Relaxed structures: I4/mcm Fe2B(001) on Fm-3m ThN(100)

1 cell of Fe2B(001) on 2 of ThN(100), with [100] along [001]; the film is strained by +1.6% and +1.6% in the plane and −1.7% along its normal. The learned potential PET-MAD placed the film on the substrate, for up to three pairs of terminations. DFT then relaxed up to 6 Å on each side of the interface, with the rest of the substrate held and the rest of the film rigid, and the same atoms of each slab alone.

The interface (12 B, 24 Fe, 10 N and 10 Th atoms), relaxed in r2SCAN+rVV10:
56
Lattice="3.649 3.649 0 -3.649 3.649 0 0 0 38.4" pbc="T T F"
Th 0.003 3.646 7.65
Th 0.003 7.295 7.65
N -1.819 1.828 7.718
N -1.819 5.477 7.718
N -3.646 3.65 10.028
N 0.003 3.65 10.028
Th -1.822 1.822 10.169
Th -1.822 5.471 10.169
Th 0 0 12.672
N -1.825 1.825 12.672
N 1.825 1.825 12.672
Th 0 3.649 12.672
Th -1.827 1.826 15.194
Th 1.822 1.826 15.194
N -0.002 0.002 15.275
N -0.002 3.651 15.275
N 1.82 1.827 17.637
N 1.82 5.477 17.637
Th -0.004 3.652 17.869
Th 3.645 3.652 17.869
B 1.82 1.828 19.153
B 1.82 5.477 19.153
Fe -0.005 2.258 20.412
Fe -2.26 3.653 20.412
Fe 2.249 3.653 20.412
Fe -0.005 5.047 20.412
B 1.819 1.828 21.558
B 1.819 5.477 21.558
Fe -0.006 1.209 22.526
Fe -1.211 3.653 22.526
Fe 1.199 3.653 22.526
Fe -0.006 6.097 22.526
B 1.819 1.828 23.561
B 1.819 5.477 23.561
Fe -0.006 2.434 24.615
Fe -2.436 3.653 24.615
Fe 2.424 3.653 24.615
Fe -0.006 4.872 24.615
B 1.819 1.828 25.653
B 1.819 5.477 25.653
Fe -0.006 1.223 26.692
Fe -1.225 3.653 26.692
Fe 1.213 3.653 26.692
Fe -0.006 6.083 26.692
B 1.819 1.828 27.73
B 1.819 5.477 27.73
Fe -0.006 2.434 28.768
Fe -2.436 3.653 28.768
Fe 2.424 3.653 28.768
Fe -0.006 4.872 28.768
B 1.819 1.828 29.806
B 1.819 5.477 29.806
Fe -0.006 1.223 30.845
Fe -1.225 3.653 30.845
Fe 1.213 3.653 30.845
Fe -0.006 6.083 30.845

The strained slab of I4/mcm Fe2B(001) alone (12 B and 24 Fe atoms), relaxed in r2SCAN+rVV10:
36
Lattice="3.649 3.649 0 -3.649 3.649 0 0 0 25.6" pbc="T T F"
B 1.821 1.828 7.42
B 1.82 5.477 7.42
Fe -0.004 2.413 8.067
Fe -2.414 3.652 8.067
Fe 2.406 3.652 8.067
Fe -0.004 4.892 8.067
B 1.82 1.828 9.242
B 1.82 5.477 9.242
Fe -0.004 1.22 10.197
Fe -1.221 3.652 10.197
Fe 1.212 3.652 10.197
Fe -0.004 6.085 10.197
B 1.82 1.828 11.229
B 1.82 5.477 11.229
Fe -0.004 2.433 12.281
Fe -2.434 3.652 12.281
Fe 2.426 3.652 12.281
Fe -0.004 4.871 12.281
B 1.82 1.828 13.319
B 1.82 5.477 13.319
Fe -0.004 1.222 14.357
Fe -1.223 3.652 14.357
Fe 1.215 3.652 14.357
Fe -0.004 6.082 14.357
B 1.82 1.828 15.396
B 1.82 5.477 15.396
Fe -0.004 2.433 16.434
Fe -2.434 3.652 16.434
Fe 2.426 3.652 16.434
Fe -0.004 4.871 16.434
B 1.82 1.828 17.472
B 1.82 5.477 17.472
Fe -0.004 1.222 18.51
Fe -1.223 3.652 18.51
Fe 1.215 3.652 18.51
Fe -0.004 6.082 18.51

The strained slab of I4/mcm Fe2B(001) alone (12 B and 24 Fe atoms), relaxed in r2SCAN+rVV10:
36
Lattice="3.649 3.649 0 -3.649 3.649 0 0 0 25.6" pbc="T T F"
Fe 0.569 1.81 7.076
Fe -1.826 3.064 7.076
Fe 1.823 4.205 7.076
Fe -0.572 5.459 7.076
B -0.001 3.635 8.125
B -0.001 7.284 8.125
Fe -0.604 1.81 9.154
Fe 1.823 3.032 9.154
Fe -1.826 4.237 9.154
Fe 0.601 5.459 9.154
B -0.001 3.634 10.178
B -0.001 7.283 10.179
Fe 0.6 1.81 11.239
Fe -1.826 3.033 11.239
Fe 1.823 4.235 11.239
Fe -0.602 5.459 11.239
B -0.002 3.634 12.281
B -0.002 7.283 12.281
Fe -0.607 1.81 13.319
Fe 1.823 3.029 13.319
Fe -1.826 4.24 13.319
Fe 0.604 5.459 13.319
B -0.002 3.634 14.357
B -0.002 7.283 14.357
Fe 0.604 1.81 15.396
Fe -1.826 3.029 15.396
Fe 1.823 4.24 15.396
Fe -0.607 5.459 15.396
B -0.002 3.634 16.434
B -0.002 7.283 16.434
Fe -0.607 1.81 17.472
Fe 1.823 3.029 17.472
Fe -1.826 4.24 17.472
Fe 0.604 5.459 17.472
B -0.002 3.634 18.51
B -0.002 7.283 18.51

The interface (12 B, 24 Fe, 10 N and 10 Th atoms), relaxed in r2SCAN+rVV10:
56
Lattice="3.649 3.649 0 -3.649 3.649 0 0 0 38.4" pbc="T T F"
N -1.819 1.828 7.026
Th 0.003 3.646 6.957
N -1.819 5.477 7.026
Th 0.003 7.295 6.957
N -3.646 3.65 9.335
N 0.003 3.65 9.335
Th -1.822 1.822 9.476
Th -1.822 5.471 9.476
Th 0 0 11.98
N -1.825 1.825 11.98
N 1.825 1.825 11.98
Th 0 3.649 11.98
Th -1.825 1.825 14.538
Th 1.824 1.825 14.513
N 0 0.001 14.662
N 0 3.65 14.662
N -1.828 5.467 16.828
N -1.824 1.826 17.032
Th 0.002 0.002 17.254
Th -0.001 3.65 17.254
B -1.823 1.825 18.552
Fe -0.092 2.342 19.976
Fe -2.338 3.554 19.976
Fe 2.344 3.744 19.976
Fe 0.098 4.957 19.977
B -1.821 5.474 20.866
B -1.821 1.825 21.228
Fe 0.046 1.223 22.076
Fe 1.225 3.606 22.076
Fe -1.219 3.692 22.076
Fe -0.04 6.076 22.076
B -1.821 1.825 23.103
B -1.821 5.474 23.184
Fe -0.005 2.43 24.173
Fe -2.427 3.641 24.173
Fe 2.433 3.657 24.173
Fe 0.011 4.868 24.173
B -1.821 1.825 25.216
B -1.821 5.474 25.216
Fe 0.003 1.219 26.254
Fe -1.216 3.649 26.254
Fe 1.222 3.649 26.254
Fe 0.003 6.079 26.254
B -1.821 1.825 27.292
B -1.821 5.474 27.292
Fe 0.003 2.43 28.331
Fe -2.427 3.649 28.331
Fe 2.433 3.649 28.331
Fe 0.003 4.868 28.331
B -1.821 1.825 29.369
B -1.821 5.474 29.369
Fe 0.003 1.219 30.407
Fe -1.216 3.649 30.407
Fe 1.222 3.649 30.407
Fe 0.003 6.079 30.407
B -1.821 5.474 31.445

The strained slab of I4/mcm Fe2B(001) alone (12 B and 24 Fe atoms), relaxed in r2SCAN+rVV10:
36
Lattice="3.649 3.649 0 -3.649 3.649 0 0 0 25.6" pbc="T T F"
B -1.822 1.827 6.885
Fe -0.001 2.405 7.582
Fe -2.401 3.648 7.582
Fe 2.405 3.654 7.582
Fe 0.005 4.898 7.582
B 1.827 1.827 8.644
B -1.822 1.827 8.709
Fe 0.008 1.222 9.673
Fe 1.222 3.646 9.673
Fe -1.218 3.657 9.673
Fe -0.003 6.08 9.673
B -1.822 1.827 10.707
B 1.827 1.827 10.692
Fe 0.001 2.429 11.756
Fe -2.424 3.65 11.756
Fe 2.429 3.653 11.756
Fe 0.004 4.874 11.756
B -1.822 1.827 12.8
B 1.827 1.827 12.8
Fe 0.002 1.221 13.838
Fe -1.217 3.651 13.838
Fe 1.221 3.651 13.838
Fe 0.002 6.081 13.838
B -1.822 1.827 14.877
B 1.827 1.827 14.877
Fe 0.002 2.432 15.915
Fe -2.428 3.651 15.915
Fe 2.432 3.651 15.915
Fe 0.002 4.87 15.915
B -1.822 1.827 16.953
B 1.827 1.827 16.953
Fe 0.002 1.221 17.991
Fe -1.217 3.651 17.991
Fe 1.221 3.651 17.991
Fe 0.002 6.081 17.991
B 1.827 1.827 19.03
